Relaxed structures from a DFT study of the reaction Si (adatom) + As (top layer) → Si (top layer) + As (adatom) (incorporation of an adatom) on clean Si(001)-2×1, with its top layer of As

They can include metastable forms and reference structures, such as a clean host or a free molecule. Learned potentials proposed many of the starting structures, and made any amorphous part.

A slab (As16H32Si97), relaxed in r2SCAN+rVV10 with the first 64 atoms held:
145
Lattice="15.3748 0 0 0 15.3748 0 0 0 22.5" pbc="T T F"
H 1.922 0.789 6
H 5.766 0.789 6
H 9.609 0.789 6
H 13.453 0.789 6
H 1.922 3.055 6
H 5.766 3.055 6
H 9.609 3.055 6
H 13.453 3.055 6
H 1.922 4.633 6
H 5.766 4.633 6
H 9.609 4.633 6
H 13.453 4.633 6
H 1.922 6.899 6
H 5.766 6.899 6
H 9.609 6.899 6
H 13.453 6.899 6
H 1.922 8.476 6
H 5.766 8.476 6
H 9.609 8.476 6
H 13.453 8.476 6
H 1.922 10.742 6
H 5.766 10.742 6
H 9.609 10.742 6
H 13.453 10.742 6
H 1.922 12.32 6
H 5.766 12.32 6
H 9.609 12.32 6
H 13.453 12.32 6
H 1.922 14.586 6
H 5.766 14.586 6
H 9.609 14.586 6
H 13.453 14.586 6
Si 1.922 1.922 6.968
Si 5.766 1.922 6.968
Si 9.609 1.922 6.968
Si 13.453 1.922 6.968
Si 1.922 5.766 6.968
Si 5.766 5.766 6.968
Si 9.609 5.766 6.968
Si 13.453 5.766 6.968
Si 1.922 9.609 6.968
Si 5.766 9.609 6.968
Si 9.609 9.609 6.968
Si 13.453 9.609 6.968
Si 1.922 13.453 6.968
Si 5.766 13.453 6.968
Si 9.609 13.453 6.968
Si 13.453 13.453 6.968
Si 0 1.922 8.327
Si 3.844 1.922 8.327
Si 7.687 1.922 8.327
Si 11.531 1.922 8.327
Si 0 5.766 8.327
Si 3.844 5.766 8.327
Si 7.687 5.766 8.327
Si 11.531 5.766 8.327
Si 0 9.609 8.327
Si 3.844 9.609 8.327
Si 7.687 9.609 8.327
Si 11.531 9.609 8.327
Si 0 13.453 8.327
Si 3.844 13.453 8.327
Si 7.687 13.453 8.327
Si 11.531 13.453 8.327
Si 3.886 0.001 9.682
Si 7.643 0.001 9.682
Si 11.576 0.001 9.682
Si 15.332 0.001 9.683
Si 3.878 3.838 9.672
Si 7.656 3.847 9.691
Si 11.563 3.847 9.691
Si 15.34 3.838 9.672
Si 3.886 7.687 9.683
Si 7.647 7.689 9.691
Si 11.571 7.689 9.691
Si 15.333 7.687 9.683
Si 3.881 11.535 9.675
Si 7.658 11.526 9.694
Si 11.56 11.526 9.694
Si 15.338 11.535 9.675
Si 1.922 -0.001 10.932
Si 9.609 0.002 10.927
Si 1.922 3.842 10.931
Si 1.922 7.686 10.934
Si 1.922 11.532 10.933
Si 9.609 3.881 10.976
Si 9.609 7.697 10.956
Si 9.609 11.499 10.986
Si 5.764 0.001 11.149
Si 13.455 0.001 11.15
Si 5.753 3.826 11.122
Si 13.466 3.826 11.122
Si 5.758 11.546 11.13
Si 13.461 11.546 11.13
Si 5.762 7.683 11.151
Si 13.456 7.683 11.151
Si 1.922 1.921 12.227
Si 9.609 1.927 12.228
Si 1.921 5.763 12.229
Si 1.922 9.609 12.229
Si 1.922 13.453 12.228
Si 9.609 13.458 12.233
Si 9.609 5.811 12.303
Si 9.609 9.572 12.328
Si 5.741 5.729 12.529
Si 13.477 5.729 12.529
Si 5.731 9.634 12.535
Si 13.487 9.634 12.535
Si 5.762 1.922 12.562
Si 13.456 1.922 12.562
Si 5.764 13.457 12.563
Si 13.455 13.456 12.563
Si 0.172 1.922 13.742
Si 3.672 1.921 13.742
Si 7.857 1.923 13.74
Si 11.362 1.922 13.74
Si 7.784 5.731 13.747
Si 11.435 5.73 13.746
Si 0.17 5.761 13.738
Si 3.673 5.76 13.738
Si 0.175 9.61 13.746
Si 3.668 9.609 13.746
Si 0.171 13.453 13.742
Si 3.673 13.452 13.742
Si 7.854 13.467 13.744
Si 11.365 13.466 13.744
Si 7.773 9.641 13.779
Si 11.445 9.641 13.779
As 0.643 0 15.169
As 3.2 -0.001 15.169
As 8.331 0.009 15.173
As 10.887 0.009 15.173
As 0.643 3.843 15.169
As 3.2 3.842 15.169
As 8.328 3.836 15.175
As 10.891 3.836 15.174
As 7.571 7.649 15.202
As 11.65 7.647 15.203
As 0.637 7.683 15.166
As 3.207 7.682 15.166
As 0.643 11.532 15.171
As 3.2 11.532 15.171
As 8.33 11.555 15.201
As 10.888 11.555 15.202
Si 9.611 8.582 15.93

A slab (As16H32Si97), relaxed in r2SCAN+rVV10 with the first 64 atoms held:
145
Lattice="15.3748 0 0 0 15.3748 0 0 0 22.5" pbc="T T F"
H 1.922 0.789 6
H 5.766 0.789 6
H 9.609 0.789 6
H 13.453 0.789 6
H 1.922 3.055 6
H 5.766 3.055 6
H 9.609 3.055 6
H 13.453 3.055 6
H 1.922 4.633 6
H 5.766 4.633 6
H 9.609 4.633 6
H 13.453 4.633 6
H 1.922 6.899 6
H 5.766 6.899 6
H 9.609 6.899 6
H 13.453 6.899 6
H 1.922 8.476 6
H 5.766 8.476 6
H 9.609 8.476 6
H 13.453 8.476 6
H 1.922 10.742 6
H 5.766 10.742 6
H 9.609 10.742 6
H 13.453 10.742 6
H 1.922 12.32 6
H 5.766 12.32 6
H 9.609 12.32 6
H 13.453 12.32 6
H 1.922 14.586 6
H 5.766 14.586 6
H 9.609 14.586 6
H 13.453 14.586 6
Si 1.922 1.922 6.968
Si 5.766 1.922 6.968
Si 9.609 1.922 6.968
Si 13.453 1.922 6.968
Si 1.922 5.766 6.968
Si 5.766 5.766 6.968
Si 9.609 5.766 6.968
Si 13.453 5.766 6.968
Si 1.922 9.609 6.968
Si 5.766 9.609 6.968
Si 9.609 9.609 6.968
Si 13.453 9.609 6.968
Si 1.922 13.453 6.968
Si 5.766 13.453 6.968
Si 9.609 13.453 6.968
Si 13.453 13.453 6.968
Si 0 1.922 8.327
Si 3.844 1.922 8.327
Si 7.687 1.922 8.327
Si 11.531 1.922 8.327
Si 0 5.766 8.327
Si 3.844 5.766 8.327
Si 7.687 5.766 8.327
Si 11.531 5.766 8.327
Si 0 9.609 8.327
Si 3.844 9.609 8.327
Si 7.687 9.609 8.327
Si 11.531 9.609 8.327
Si 0 13.453 8.327
Si 3.844 13.453 8.327
Si 7.687 13.453 8.327
Si 11.531 13.453 8.327
Si 3.892 -0.001 9.682
Si 7.646 0 9.68
Si 11.59 -0.001 9.673
Si 15.343 -0.001 9.679
Si 3.861 3.834 9.669
Si 7.634 3.842 9.681
Si 15.318 3.844 9.684
Si 11.538 3.857 9.708
Si 3.897 7.686 9.696
Si 7.645 7.687 9.693
Si 11.558 7.681 9.704
Si 15.333 7.687 9.686
Si 3.891 11.533 9.679
Si 7.647 11.533 9.677
Si 11.601 11.537 9.666
Si 15.345 11.53 9.684
Si 9.624 0.017 10.907
Si 1.907 3.839 10.934
Si 1.925 7.683 10.938
Si 1.933 11.523 10.938
Si 9.635 11.568 10.888
Si 1.93 15.37 10.934
Si 9.564 3.898 10.987
Si 9.59 7.699 10.98
Si 5.736 3.801 11.11
Si 5.767 11.524 11.142
Si 13.468 11.532 11.148
Si 13.469 15.373 11.138
Si 13.438 3.846 11.152
Si 5.784 7.672 11.178
Si 13.451 7.686 11.155
Si 5.77 15.365 11.15
Si 1.93 1.917 12.229
Si 9.623 1.927 12.21
Si 1.906 5.759 12.233
Si 1.943 9.602 12.24
Si 9.648 9.676 12.197
Si 1.936 13.447 12.23
Si 9.633 13.474 12.205
Si 9.513 5.815 12.363
Si 5.729 5.689 12.524
Si 5.775 1.906 12.567
Si 13.471 1.913 12.554
Si 13.444 5.764 12.576
Si 5.782 9.621 12.577
Si 13.477 9.614 12.566
Si 5.777 13.444 12.563
Si 13.475 13.456 12.558
Si 0.179 1.916 13.743
Si 3.681 1.915 13.745
Si 7.887 1.85 13.731
Si 11.383 1.905 13.716
Si 3.667 5.744 13.733
Si 0.188 9.601 13.749
Si 11.387 9.639 13.738
Si 7.893 9.827 13.699
Si 0.186 13.448 13.744
Si 3.686 13.445 13.747
Si 7.885 13.483 13.72
Si 11.383 13.468 13.723
Si 11.355 5.747 13.773
Si 0.161 5.765 13.755
Si 3.696 9.598 13.759
Si 7.683 5.546 13.9
Si 8.515 7.926 14.882
As 10.908 -0.001 15.159
As 8.417 3.67 15.213
As 0.639 3.835 15.173
As 3.198 3.835 15.172
As 10.96 3.787 15.176
As 0.649 7.683 15.175
As 3.232 7.665 15.172
As 10.917 7.714 15.164
As 0.653 11.527 15.174
As 3.21 11.525 15.177
As 8.377 11.639 15.188
As 10.934 11.566 15.17
As 8.347 15.349 15.161
As 0.653 15.369 15.171
As 3.21 15.368 15.172
As 6.703 6.868 15.611

A slab (As16H32Si97), relaxed in r2SCAN+rVV10 with the first 64 atoms held:
145
Lattice="15.3748 0 0 0 15.3748 0 0 0 22.5" pbc="T T F"
H 1.922 0.789 6
H 5.766 0.789 6
H 9.609 0.789 6
H 13.453 0.789 6
H 1.922 3.055 6
H 5.766 3.055 6
H 9.609 3.055 6
H 13.453 3.055 6
H 1.922 4.633 6
H 5.766 4.633 6
H 9.609 4.633 6
H 13.453 4.633 6
H 1.922 6.899 6
H 5.766 6.899 6
H 9.609 6.899 6
H 13.453 6.899 6
H 1.922 8.476 6
H 5.766 8.476 6
H 9.609 8.476 6
H 13.453 8.476 6
H 1.922 10.742 6
H 5.766 10.742 6
H 9.609 10.742 6
H 13.453 10.742 6
H 1.922 12.32 6
H 5.766 12.32 6
H 9.609 12.32 6
H 13.453 12.32 6
H 1.922 14.586 6
H 5.766 14.586 6
H 9.609 14.586 6
H 13.453 14.586 6
Si 1.922 1.922 6.968
Si 5.766 1.922 6.968
Si 9.609 1.922 6.968
Si 13.453 1.922 6.968
Si 1.922 5.766 6.968
Si 5.766 5.766 6.968
Si 9.609 5.766 6.968
Si 13.453 5.766 6.968
Si 1.922 9.609 6.968
Si 5.766 9.609 6.968
Si 9.609 9.609 6.968
Si 13.453 9.609 6.968
Si 1.922 13.453 6.968
Si 5.766 13.453 6.968
Si 9.609 13.453 6.968
Si 13.453 13.453 6.968
Si 0 1.922 8.327
Si 3.844 1.922 8.327
Si 7.687 1.922 8.327
Si 11.531 1.922 8.327
Si 0 5.766 8.327
Si 3.844 5.766 8.327
Si 7.687 5.766 8.327
Si 11.531 5.766 8.327
Si 0 9.609 8.327
Si 3.844 9.609 8.327
Si 7.687 9.609 8.327
Si 11.531 9.609 8.327
Si 0 13.453 8.327
Si 3.844 13.453 8.327
Si 7.687 13.453 8.327
Si 11.531 13.453 8.327
Si 3.892 0.001 9.682
Si 7.647 0 9.68
Si 11.59 0.001 9.673
Si 15.343 0.001 9.679
Si 3.891 3.842 9.679
Si 7.647 3.841 9.677
Si 11.601 3.838 9.666
Si 15.345 3.844 9.684
Si 3.897 7.689 9.696
Si 7.645 7.688 9.692
Si 11.558 7.694 9.704
Si 15.333 7.687 9.686
Si 3.86 11.54 9.668
Si 7.634 11.533 9.681
Si 11.538 11.518 9.709
Si 15.318 11.531 9.684
Si 1.93 0.005 10.934
Si 9.635 3.805 10.889
Si 1.934 3.852 10.938
Si 1.925 7.692 10.938
Si 1.907 11.535 10.934
Si 9.624 15.358 10.907
Si 9.59 7.676 10.98
Si 9.563 11.476 10.988
Si 5.77 0.01 11.15
Si 13.469 0.002 11.139
Si 13.467 3.843 11.148
Si 5.767 3.851 11.141
Si 5.736 11.574 11.109
Si 5.783 7.703 11.176
Si 13.451 7.689 11.156
Si 13.439 11.528 11.153
Si 1.937 1.928 12.23
Si 9.634 1.9 12.206
Si 9.648 5.698 12.196
Si 1.943 5.773 12.24
Si 1.907 9.616 12.234
Si 9.623 13.447 12.211
Si 1.93 13.458 12.23
Si 9.514 9.559 12.364
Si 5.729 9.686 12.522
Si 5.777 1.932 12.562
Si 13.475 1.918 12.559
Si 5.782 5.754 12.575
Si 13.477 5.762 12.566
Si 13.444 9.61 12.578
Si 5.775 13.469 12.566
Si 13.471 13.462 12.554
Si 0.187 1.927 13.745
Si 3.687 1.93 13.747
Si 7.884 1.894 13.72
Si 11.383 1.906 13.725
Si 7.893 5.553 13.695
Si 11.386 5.736 13.739
Si 3.67 9.631 13.734
Si 0.18 13.459 13.744
Si 3.682 13.459 13.746
Si 7.886 13.525 13.732
Si 11.383 13.469 13.717
Si 0.189 5.775 13.751
Si 3.698 5.777 13.76
Si 0.162 9.61 13.756
Si 11.354 9.626 13.777
Si 7.68 9.826 13.901
Si 8.512 7.454 14.883
As 0.653 0.006 15.172
As 3.21 0.006 15.172
As 8.347 0.027 15.163
As 10.908 0 15.16
As 8.376 3.74 15.187
As 0.654 3.849 15.175
As 3.211 3.85 15.177
As 10.933 3.808 15.171
As 0.652 7.692 15.177
As 3.237 7.71 15.172
As 10.915 7.66 15.167
As 0.64 11.54 15.174
As 3.199 11.539 15.172
As 10.96 11.588 15.178
As 8.417 11.704 15.214
As 6.708 8.518 15.629

A slab (As16H32Si97), relaxed in r2SCAN+rVV10 with the first 64 atoms held:
145
Lattice="15.3748 0 0 0 15.3748 0 0 0 22.5" pbc="T T F"
H 1.922 0.789 6
H 5.766 0.789 6
H 9.609 0.789 6
H 13.453 0.789 6
H 1.922 3.055 6
H 5.766 3.055 6
H 9.609 3.055 6
H 13.453 3.055 6
H 1.922 4.633 6
H 5.766 4.633 6
H 9.609 4.633 6
H 13.453 4.633 6
H 1.922 6.899 6
H 5.766 6.899 6
H 9.609 6.899 6
H 13.453 6.899 6
H 1.922 8.476 6
H 5.766 8.476 6
H 9.609 8.476 6
H 13.453 8.476 6
H 1.922 10.742 6
H 5.766 10.742 6
H 9.609 10.742 6
H 13.453 10.742 6
H 1.922 12.32 6
H 5.766 12.32 6
H 9.609 12.32 6
H 13.453 12.32 6
H 1.922 14.586 6
H 5.766 14.586 6
H 9.609 14.586 6
H 13.453 14.586 6
Si 1.922 1.922 6.968
Si 5.766 1.922 6.968
Si 9.609 1.922 6.968
Si 13.453 1.922 6.968
Si 1.922 5.766 6.968
Si 5.766 5.766 6.968
Si 9.609 5.766 6.968
Si 13.453 5.766 6.968
Si 1.922 9.609 6.968
Si 5.766 9.609 6.968
Si 9.609 9.609 6.968
Si 13.453 9.609 6.968
Si 1.922 13.453 6.968
Si 5.766 13.453 6.968
Si 9.609 13.453 6.968
Si 13.453 13.453 6.968
Si 0 1.922 8.327
Si 3.844 1.922 8.327
Si 7.687 1.922 8.327
Si 11.531 1.922 8.327
Si 0 5.766 8.327
Si 3.844 5.766 8.327
Si 7.687 5.766 8.327
Si 11.531 5.766 8.327
Si 0 9.609 8.327
Si 3.844 9.609 8.327
Si 7.687 9.609 8.327
Si 11.531 9.609 8.327
Si 0 13.453 8.327
Si 3.844 13.453 8.327
Si 7.687 13.453 8.327
Si 11.531 13.453 8.327
Si 3.888 0 9.683
Si 7.645 0 9.684
Si 11.574 0 9.684
Si 15.332 0 9.684
Si 3.884 3.841 9.68
Si 7.639 3.842 9.679
Si 11.575 3.843 9.68
Si 15.336 3.841 9.679
Si 3.893 7.687 9.688
Si 7.653 7.687 9.695
Si 11.563 7.687 9.695
Si 15.33 7.687 9.687
Si 3.885 11.533 9.68
Si 7.639 11.533 9.679
Si 11.575 11.531 9.68
Si 15.336 11.533 9.679
Si 1.923 0 10.933
Si 9.611 0 10.935
Si 1.922 3.842 10.932
Si 9.606 3.841 10.921
Si 1.923 7.687 10.933
Si 1.922 11.532 10.932
Si 9.606 11.534 10.921
Si 9.609 7.687 10.975
Si 5.759 3.838 11.144
Si 13.459 3.834 11.141
Si 5.759 11.536 11.144
Si 13.459 11.54 11.141
Si 5.766 0 11.151
Si 13.454 0 11.151
Si 5.773 7.687 11.162
Si 13.447 7.687 11.156
Si 1.923 1.921 12.229
Si 9.609 1.925 12.227
Si 1.924 5.764 12.228
Si 1.924 9.61 12.228
Si 1.924 13.453 12.229
Si 9.609 13.45 12.227
Si 9.585 5.739 12.255
Si 9.585 9.636 12.255
Si 5.768 1.921 12.567
Si 13.455 1.92 12.568
Si 5.767 5.749 12.563
Si 13.471 5.75 12.557
Si 5.767 9.626 12.563
Si 13.471 9.625 12.557
Si 5.768 13.454 12.567
Si 13.455 13.454 12.569
Si 0.174 1.921 13.745
Si 3.675 1.921 13.743
Si 7.861 1.918 13.747
Si 11.361 1.917 13.744
Si 11.383 5.651 13.728
Si 0.178 5.761 13.747
Si 3.676 5.761 13.739
Si 0.178 9.614 13.746
Si 3.676 9.613 13.739
Si 11.383 9.724 13.728
Si 0.174 13.454 13.744
Si 3.675 13.453 13.743
Si 7.861 13.457 13.746
Si 11.361 13.457 13.744
Si 7.828 5.706 13.791
Si 7.828 9.669 13.791
Si 8.442 7.688 14.968
As 10.884 7.687 14.963
As 0.645 0 15.172
As 3.202 0 15.171
As 8.33 0 15.165
As 10.888 0 15.17
As 0.647 3.841 15.174
As 3.203 3.843 15.17
As 8.331 3.801 15.214
As 10.884 3.808 15.213
As 0.648 7.688 15.17
As 3.205 7.687 15.164
As 0.647 11.534 15.174
As 3.203 11.531 15.17
As 8.331 11.574 15.213
As 10.883 11.566 15.214
As 9.564 7.687 16.967

A slab (As16H32Si97), relaxed in r2SCAN+rVV10 with the first 64 atoms held:
145
Lattice="15.3748 0 0 0 15.3748 0 0 0 22.5" pbc="T T F"
H 1.922 0.789 6
H 5.766 0.789 6
H 9.609 0.789 6
H 13.453 0.789 6
H 1.922 3.055 6
H 5.766 3.055 6
H 9.609 3.055 6
H 13.453 3.055 6
H 1.922 4.633 6
H 5.766 4.633 6
H 9.609 4.633 6
H 13.453 4.633 6
H 1.922 6.899 6
H 5.766 6.899 6
H 9.609 6.899 6
H 13.453 6.899 6
H 1.922 8.476 6
H 5.766 8.476 6
H 9.609 8.476 6
H 13.453 8.476 6
H 1.922 10.742 6
H 5.766 10.742 6
H 9.609 10.742 6
H 13.453 10.742 6
H 1.922 12.32 6
H 5.766 12.32 6
H 9.609 12.32 6
H 13.453 12.32 6
H 1.922 14.586 6
H 5.766 14.586 6
H 9.609 14.586 6
H 13.453 14.586 6
Si 1.922 1.922 6.968
Si 5.766 1.922 6.968
Si 9.609 1.922 6.968
Si 13.453 1.922 6.968
Si 1.922 5.766 6.968
Si 5.766 5.766 6.968
Si 9.609 5.766 6.968
Si 13.453 5.766 6.968
Si 1.922 9.609 6.968
Si 5.766 9.609 6.968
Si 9.609 9.609 6.968
Si 13.453 9.609 6.968
Si 1.922 13.453 6.968
Si 5.766 13.453 6.968
Si 9.609 13.453 6.968
Si 13.453 13.453 6.968
Si 0 1.922 8.327
Si 3.844 1.922 8.327
Si 7.687 1.922 8.327
Si 11.531 1.922 8.327
Si 0 5.766 8.327
Si 3.844 5.766 8.327
Si 7.687 5.766 8.327
Si 11.531 5.766 8.327
Si 0 9.609 8.327
Si 3.844 9.609 8.327
Si 7.687 9.609 8.327
Si 11.531 9.609 8.327
Si 0 13.453 8.327
Si 3.844 13.453 8.327
Si 7.687 13.453 8.327
Si 11.531 13.453 8.327
Si 3.858 0.002 9.693
Si 7.669 0.004 9.695
Si 3.875 3.841 9.687
Si 7.64 3.843 9.691
Si 11.555 3.848 9.687
Si 15.335 3.842 9.676
Si 3.87 7.68 9.701
Si 7.675 7.682 9.702
Si 11.55 7.693 9.67
Si 15.368 7.692 9.671
Si 3.885 11.531 9.683
Si 7.639 11.532 9.682
Si 11.58 11.531 9.679
Si 15.336 11.531 9.681
Si 11.541 15.372 9.674
Si 15.363 15.37 9.671
Si 1.911 3.838 10.949
Si 1.923 11.528 10.937
Si 9.611 11.55 10.92
Si 1.91 0.049 11.001
Si 9.618 0.071 11.006
Si 9.595 3.863 10.967
Si 1.915 7.63 11.001
Si 9.633 7.641 11.006
Si 13.454 15.308 11.049
Si 5.754 3.829 11.144
Si 13.451 3.839 11.114
Si 5.777 7.693 11.129
Si 13.459 7.755 11.051
Si 13.459 11.535 11.145
Si 5.763 15.337 11.107
Si 5.76 11.53 11.154
Si 1.924 9.597 12.233
Si 9.623 9.626 12.223
Si 1.922 13.456 12.234
Si 9.618 13.472 12.228
Si 1.895 1.989 12.344
Si 1.895 5.687 12.341
Si 13.453 1.822 12.404
Si 9.621 2.011 12.364
Si 9.63 5.718 12.383
Si 13.469 5.858 12.396
Si 5.753 1.853 12.497
Si 5.75 5.785 12.519
Si 13.474 9.616 12.545
Si 13.463 13.454 12.548
Si 5.75 9.604 12.562
Si 5.764 13.449 12.572
Si 0.006 1.917 13.74
Si 11.527 1.925 13.741
Si 11.561 5.727 13.739
Si 0.011 5.756 13.741
Si 0.173 9.6 13.745
Si 11.394 9.64 13.726
Si 7.839 9.687 13.749
Si 0.168 13.455 13.743
Si 7.869 13.466 13.745
Si 11.378 13.473 13.732
Si 3.745 1.905 13.762
Si 7.755 1.884 13.768
Si 7.728 5.615 13.831
Si 3.735 5.732 13.777
Si 3.665 9.59 13.759
Si 3.667 13.453 13.755
Si 8.641 7.622 14.536
As 14.779 3.837 15.142
As 10.957 7.673 15.121
As 0.61 0.01 15.165
As 3.181 -0.001 15.177
As 10.925 0.017 15.162
As 3.624 3.809 15.22
As 12.164 3.831 15.151
As 0.611 7.664 15.163
As 3.18 7.657 15.179
As 0.635 11.527 15.173
As 3.189 11.523 15.177
As 8.375 11.566 15.193
As 10.928 11.55 15.169
As 8.351 15.367 15.178
As 7.821 3.71 15.327
As 5.719 4.066 16.429

A slab (As16H32Si97), relaxed in r2SCAN+rVV10 with the first 64 atoms held:
145
Lattice="15.3748 0 0 0 15.3748 0 0 0 22.5" pbc="T T F"
H 1.922 0.789 6
H 5.766 0.789 6
H 9.609 0.789 6
H 13.453 0.789 6
H 1.922 3.055 6
H 5.766 3.055 6
H 9.609 3.055 6
H 13.453 3.055 6
H 1.922 4.633 6
H 5.766 4.633 6
H 9.609 4.633 6
H 13.453 4.633 6
H 1.922 6.899 6
H 5.766 6.899 6
H 9.609 6.899 6
H 13.453 6.899 6
H 1.922 8.476 6
H 5.766 8.476 6
H 9.609 8.476 6
H 13.453 8.476 6
H 1.922 10.742 6
H 5.766 10.742 6
H 9.609 10.742 6
H 13.453 10.742 6
H 1.922 12.32 6
H 5.766 12.32 6
H 9.609 12.32 6
H 13.453 12.32 6
H 1.922 14.586 6
H 5.766 14.586 6
H 9.609 14.586 6
H 13.453 14.586 6
Si 1.922 1.922 6.968
Si 5.766 1.922 6.968
Si 9.609 1.922 6.968
Si 13.453 1.922 6.968
Si 1.922 5.766 6.968
Si 5.766 5.766 6.968
Si 9.609 5.766 6.968
Si 13.453 5.766 6.968
Si 1.922 9.609 6.968
Si 5.766 9.609 6.968
Si 9.609 9.609 6.968
Si 13.453 9.609 6.968
Si 1.922 13.453 6.968
Si 5.766 13.453 6.968
Si 9.609 13.453 6.968
Si 13.453 13.453 6.968
Si 0 1.922 8.327
Si 3.844 1.922 8.327
Si 7.687 1.922 8.327
Si 11.531 1.922 8.327
Si 0 5.766 8.327
Si 3.844 5.766 8.327
Si 7.687 5.766 8.327
Si 11.531 5.766 8.327
Si 0 9.609 8.327
Si 3.844 9.609 8.327
Si 7.687 9.609 8.327
Si 11.531 9.609 8.327
Si 0 13.453 8.327
Si 3.844 13.453 8.327
Si 7.687 13.453 8.327
Si 11.531 13.453 8.327
Si 3.859 0.004 9.693
Si 7.672 0.004 9.693
Si 3.878 3.843 9.686
Si 7.649 3.843 9.687
Si 11.569 3.843 9.676
Si 15.336 3.843 9.676
Si 3.865 7.682 9.699
Si 7.673 7.682 9.699
Si 11.538 7.693 9.679
Si 15.361 7.692 9.673
Si 3.887 11.532 9.685
Si 7.642 11.532 9.685
Si 11.576 11.531 9.682
Si 15.332 11.532 9.683
Si 11.544 15.371 9.673
Si 15.364 15.371 9.674
Si 1.914 3.843 10.948
Si 9.615 3.843 10.946
Si 1.921 11.531 10.934
Si 9.611 11.534 10.931
Si 1.912 0.054 11.006
Si 9.621 0.057 11.003
Si 1.911 7.637 11.001
Si 9.617 7.639 11.019
Si 5.761 3.84 11.137
Si 13.454 3.844 11.117
Si 5.772 7.712 11.12
Si 13.452 7.759 11.054
Si 13.454 11.533 11.148
Si 5.765 15.338 11.104
Si 13.454 15.307 11.051
Si 5.762 11.531 11.157
Si 1.918 9.603 12.235
Si 9.607 9.617 12.247
Si 1.92 13.459 12.235
Si 9.617 13.462 12.23
Si 9.637 2.001 12.349
Si 1.883 5.692 12.34
Si 13.454 1.824 12.402
Si 1.895 2 12.351
Si 9.641 5.683 12.353
Si 13.455 5.863 12.401
Si 5.763 1.863 12.485
Si 5.763 5.801 12.501
Si 5.762 9.612 12.572
Si 13.455 9.616 12.554
Si 5.767 13.454 12.571
Si 13.456 13.453 12.551
Si 0.003 1.924 13.743
Si 7.769 1.892 13.748
Si 11.531 1.926 13.742
Si 0 5.763 13.743
Si 11.54 5.755 13.745
Si 0.163 9.605 13.743
Si 11.375 9.616 13.746
Si 0.164 13.458 13.743
Si 7.869 13.467 13.746
Si 11.372 13.464 13.739
Si 3.761 1.904 13.753
Si 7.767 5.71 13.774
Si 3.741 5.772 13.751
Si 3.666 9.602 13.752
Si 7.845 9.66 13.772
Si 3.669 13.455 13.751
Si 8.523 7.671 14.878
As 12.153 3.841 15.146
As 14.766 3.843 15.144
As 0.611 0.015 15.164
As 3.182 0.005 15.174
As 8.351 0.006 15.17
As 10.923 0.018 15.162
As 3.64 3.834 15.206
As 7.895 3.789 15.227
As 0.608 7.672 15.163
As 3.177 7.674 15.173
As 10.952 7.673 15.161
As 0.633 11.531 15.172
As 3.188 11.529 15.177
As 10.91 11.544 15.175
As 8.353 11.57 15.192
As 5.764 4.312 16.316
